Relaxed surfaces of Cs2Li2SiO4 (P-1)

Miller indices refer to the conventional cell with roughly a = 5.6 Å, b = 5.7 Å, c = 9.3 Å, alpha = 84.0°, beta = 76.4°, gamma = 87.4°. A slab's termination, or an adsorbate's site, needn't be the most stable one. Unless it was free, the lattice is the bulk crystal's, which may come from another functional.

A (001) slab (8 Cs, 8 Li, 16 O and 4 Si atoms), relaxed in r2SCAN:
36
Lattice="5.5522 0 0 0.2684 5.7442 0 0 0 34.0918" pbc="T T F"
Cs 2.155 3.992 8.373
O 4.883 4.609 9.23
Cs 0.549 1.138 10.485
O 3.496 2.826 10.692
Si 4.439 4.179 10.731
O 3.461 5.296 11.499
O 0.23 4.023 11.694
Li 2.185 3.763 11.859
Li 3.345 1.455 11.984
Li 4.566 5.169 13.088
Li 0.266 2.85 13.26
O 2.211 2.584 13.449
O 4.54 1.338 13.519
Si 3.594 2.423 14.365
O 4.469 3.817 14.398
Cs 1.661 5.495 14.466
O 3.258 1.924 15.87
Cs 0.606 2.388 16.897
Cs 3.981 5.082 17.195
O 1.328 5.547 18.222
Cs 2.926 1.975 19.626
O 5.67 3.654 19.693
Si 0.993 5.047 19.727
O 5.331 0.388 20.573
O 2.376 4.886 20.643
Li 4.32 4.62 20.832
Li 5.574 2.301 21.004
Li 0.973 0.271 22.108
Li 2.402 3.707 22.233
O 4.357 3.447 22.398
O 1.126 2.175 22.593
Si 5.7 3.291 23.361
O 1.091 4.645 23.4
Cs 3.77 0.588 23.607
O 5.256 2.861 24.862
Cs 2.432 3.479 25.719

A (101) slab (12 Cs, 12 Li, 24 O and 6 Si atoms), relaxed in r2SCAN:
54
Lattice="5.7505 0 0 0.7037 9.6382 0 0 0 30.6952" pbc="T T F"
Cs 2.449 8.44 8.414
Li 3.653 2.801 8.513
Cs 5.614 5.33 8.518
O 2.646 4.285 8.844
O 5.331 2.222 9.214
O 2.894 1.266 9.279
Li 1.486 2.527 9.455
O 5.645 9.163 9.64
Si 4.397 1.021 9.91
Si 2.57 4.736 10.437
O 2.12 6.293 10.565
Li 5.342 3.196 10.876
O 1.486 3.663 11.123
O 3.988 4.453 11.227
O 4.375 1.415 11.532
Cs 5.291 7.185 11.678
Cs 1.443 0.113 11.778
Li 3.095 2.881 12.117
Li 4.122 0.88 13.395
Cs 2.67 6.126 13.743
Cs 5.809 3.539 13.802
O 2.931 2.357 14.04
O 3.921 8.946 14.263
O 5.698 0.156 14.396
Li 1.868 0.547 14.697
O 5.84 7.136 14.78
Si 5.35 8.662 15.028
Si 2.845 2.72 15.667
O 2.355 4.246 15.915
Li 5.623 1.197 15.998
O 1.793 1.588 16.299
O 4.274 2.436 16.432
O 5.263 9.025 16.655
Cs 2.386 7.843 16.894
Cs 5.524 5.256 16.952
Li 3.368 0.864 17.3
Li 5.099 8.502 18.578
Cs 0.297 1.631 18.917
Cs 2.903 4.198 19.017
O 3.115 0.329 19.163
O 4.206 6.929 19.468
O 0.958 7.72 19.572
Li 2.852 8.187 19.819
O 6.074 5.089 20.13
Si 5.625 6.647 20.259
Si 3.093 0.723 20.785
O 2.549 2.219 21.055
Li 0.958 8.856 21.24
O 4.597 0.478 21.416
O 2.863 9.16 21.482
O 5.548 7.098 21.851
Cs 2.58 6.053 22.177
Li 4.541 8.581 22.182
Cs 5.745 2.942 22.281

A (010) slab (8 Cs, 8 Li, 16 O and 4 Si atoms), relaxed in r2SCAN:
36
Lattice="5.5522 0 0 -2.1592 9.0487 0 0 0 26.2098" pbc="T T F"
Cs 4.015 1.352 7.462
O 2.269 3.358 8.292
O 1.051 0.913 8.687
Cs -1.645 7.065 8.653
Li 1.124 4.699 8.78
Si 1.349 2.394 9.285
O -0.037 3.298 9.527
Li 3.568 3.572 9.757
O 1.236 6.117 9.919
O 2.239 2.307 10.662
Li -0.11 4.857 10.857
O 3.525 5.048 10.999
Si 2.17 5.965 11.291
Cs -0.066 8.613 11.458
O 2.601 7.411 11.868
Li 2.401 3.525 12.061
Cs 5.041 1.9 12.254
O 1.228 5.053 12.313
O 2.702 2.9 13.897
Cs -1.111 6.053 13.956
Li 1.529 4.428 14.149
O 1.329 0.542 14.342
Cs 1.837 8.388 14.752
Si 1.76 1.988 14.919
O 0.404 2.905 15.21
Li 4.04 3.096 15.353
O 1.69 5.646 15.548
O 2.694 1.836 16.29
Li 0.361 4.381 16.452
O 3.966 4.655 16.683
Si 2.581 5.559 16.925
Li 2.806 3.253 17.43
O 2.879 7.04 17.522
Cs 0.022 0.888 17.557
O 1.66 4.595 17.917
Cs -0.085 6.601 18.747

A (011) slab (12 Cs, 12 Li, 24 O and 6 Si atoms), relaxed in r2SCAN:
54
Lattice="5.5522 0 0 -1.8909 10.245 0 0 0 30.908" pbc="T T F"
Cs -0.36 7.446 8.239
Li 3.757 0.109 8.781
Cs 2.063 4.266 8.919
O 3.703 1.853 9.125
O 2.924 8.865 9.109
O -0.561 3.984 10.134
O 0.593 9.468 10.153
Li -1.378 9.855 10.26
Li 2.355 1.248 10.426
Si 4.626 2.42 10.357
Si 1.969 8.55 10.439
O 1.612 6.973 10.559
O 0.435 1.509 10.659
O 3.656 2.162 11.7
Cs -1.039 6.337 11.673
O 2.814 9.141 11.718
Li 4.814 0.732 12.281
Cs 1.323 3.809 12.599
Cs 0.055 9.977 13.204
Li 3.953 2.678 13.573
O 4.037 4.48 14.122
O 5.079 1.245 14.199
Cs 2.372 7.374 14.226
O -0.271 6.67 15.047
O 2.753 1.953 15.254
Si -0.625 5.117 15.35
Li 0.796 2.25 15.392
Li 2.705 3.926 15.516
Si 4.126 1.059 15.558
O 0.748 4.223 15.654
O 1.881 9.751 15.861
O 3.975 4.931 16.709
Cs -0.762 9.046 16.682
O 5.016 1.696 16.786
Li -0.452 3.498 17.335
Cs 1.555 6.444 17.704
Cs 2.178 2.367 18.309
Li 4.239 5.444 18.627
O -0.155 4.014 19.208
O -1.204 7.28 19.19
Cs 2.649 10.084 19.235
O 3.066 4.667 20.249
O -0.002 9.448 20.349
Li 1.146 4.928 20.482
Si -0.359 7.871 20.469
Si 4.427 3.756 20.551
Li 2.988 6.566 20.648
O 4.062 2.192 20.774
O 1.017 6.953 20.755
O -0.202 4.323 21.783
O -1.314 7.555 21.799
Cs 1.438 1.91 21.989
Li -0.256 6.067 22.127
Cs 1.97 8.975 22.669
